Relaxed surfaces of NbLiF6 (P-31c)

Miller indices refer to the conventional cell with roughly a = 5.2 Å, c = 9.1 Å. A slab's termination, or an adsorbate's site, needn't be the most stable one. Unless it was free, the lattice is the bulk crystal's, which may come from another functional.

A (0001) slab (24 F, 4 Li and 4 Nb atoms), relaxed in r2SCAN+rVV10:
32
Lattice="5.3035 0 0 -2.6518 4.593 0 0 0 31.1105" pbc="T T F"
F 2.025 0.083 7.555
F 4.219 1.712 7.555
F 1.711 2.797 7.555
Nb 2.652 1.531 8.629
Li 0 3.062 8.577
F 3.307 0.079 9.675
F 1.067 1.689 9.675
F 3.581 2.825 9.675
F -0.931 1.775 12.188
F 1.581 2.899 12.188
F -0.649 4.512 12.188
Li 2.652 1.531 13.247
Nb 0 3.062 13.243
F 0.929 1.774 14.3
F -1.58 2.901 14.3
F 0.65 4.511 14.3
F 2.001 0.082 16.811
F 4.231 1.692 16.811
F 1.722 2.818 16.811
Nb 2.652 1.531 17.868
Li 0 3.062 17.863
F 3.301 0.081 18.923
F 1.071 1.694 18.923
F 3.583 2.818 18.923
F -0.929 1.768 21.435
F 1.585 2.904 21.435
F -0.656 4.514 21.435
Li 2.652 1.531 22.533
Nb 0 3.062 22.481
F 0.941 1.796 23.556
F -1.567 2.881 23.556
F 0.626 4.51 23.556

A (10-11) slab (36 F, 6 Li and 6 Nb atoms), relaxed in r2SCAN+rVV10 with the first 18 atoms held:
48
Lattice="5.3035 0 0 2.6518 10.5206 0 0 0 27.0015" pbc="T T F"
F 3.573 10.368 11.347
F 1.731 2.652 11.522
Li 5.304 3.713 11.779
F 4.639 7.643 12.078
F 3.573 4.571 12.453
F 4.237 2.15 12.558
F 5.968 9.562 13.009
Nb 2.652 3.045 13.156
F 1.066 4.069 13.489
F 6.889 6.947 13.513
Nb 5.304 7.971 13.845
F 1.987 1.453 13.993
F 3.718 8.866 14.444
F 4.383 6.444 14.548
F 3.316 3.372 14.924
Li 2.652 7.302 15.222
F 6.224 8.363 15.479
F 4.383 0.647 15.654
F 4.85 4.442 7.18
F 2.902 6.28 7.621
F 7.349 9.098 8.178
F 2.702 3.682 8.621
Nb 3.94 5.063 8.667
F 0.499 1.034 8.788
F 5.356 6.382 8.922
Li 7.027 7.148 9.019
F 4.306 9.028 9.446
Nb 2.681 10.029 9.699
F 4.892 4.085 10.042
F 2.905 5.961 10.046
F 3.717 0.331 10.295
F 7.063 8.478 10.55
Li 5.331 9.334 11.114
Li 2.624 1.682 15.888
F 0.892 2.537 16.452
F 1.587 0.164 16.706
F 5.05 5.054 16.955
F 3.063 6.931 16.96
Nb 5.274 0.987 17.303
F 3.649 1.988 17.556
Li 6.232 3.868 17.982
F 2.6 4.633 18.079
F 7.456 9.981 18.213
Nb 4.015 5.952 18.335
F 5.253 7.334 18.381
F 0.606 1.917 18.823
F 5.054 4.736 19.38
F 3.105 6.573 19.821

A (0001) slab (36 F, 6 Li and 6 Nb atoms), relaxed in r2SCAN+rVV10 with the first 16 atoms held:
48
Lattice="5.3035 0 0 -2.6518 4.593 0 0 0 40.5756" pbc="T T F"
F 1.987 0.084 16.855
F 4.237 1.679 16.855
F 1.731 2.83 16.855
Nb 2.652 1.531 17.922
Li 0 3.062 17.922
F 3.316 0.084 18.988
F 1.066 1.679 18.988
F 3.573 2.83 18.988
F -0.921 1.763 21.588
F 1.585 2.914 21.588
F -0.664 4.509 21.588
Li 2.652 1.531 22.654
Nb 0 3.062 22.654
F 0.921 1.763 23.721
F -1.585 2.914 23.721
F 0.664 4.509 23.721
F 2.025 0.083 7.555
F 4.219 1.712 7.555
F 1.711 2.797 7.555
Nb 2.652 1.531 8.629
Li 0 3.062 8.577
F 3.307 0.079 9.675
F 1.067 1.689 9.675
F 3.581 2.825 9.675
F -0.931 1.775 12.188
F 1.581 2.899 12.188
F -0.649 4.512 12.188
Li 2.652 1.531 13.247
Nb 0 3.062 13.243
F 0.929 1.774 14.3
F -1.58 2.901 14.3
F 0.65 4.511 14.3
F 2.001 0.082 26.276
F 4.231 1.692 26.276
F 1.722 2.818 26.276
Nb 2.652 1.531 27.333
Li 0 3.062 27.329
F 3.301 0.081 28.388
F 1.071 1.694 28.388
F 3.583 2.818 28.388
F -0.929 1.768 30.9
F 1.585 2.904 30.9
F -0.656 4.514 30.9
Nb 0 3.062 31.947
Li 2.652 1.531 31.998
F 0.941 1.796 33.021
F -1.567 2.881 33.021
F 0.626 4.51 33.021
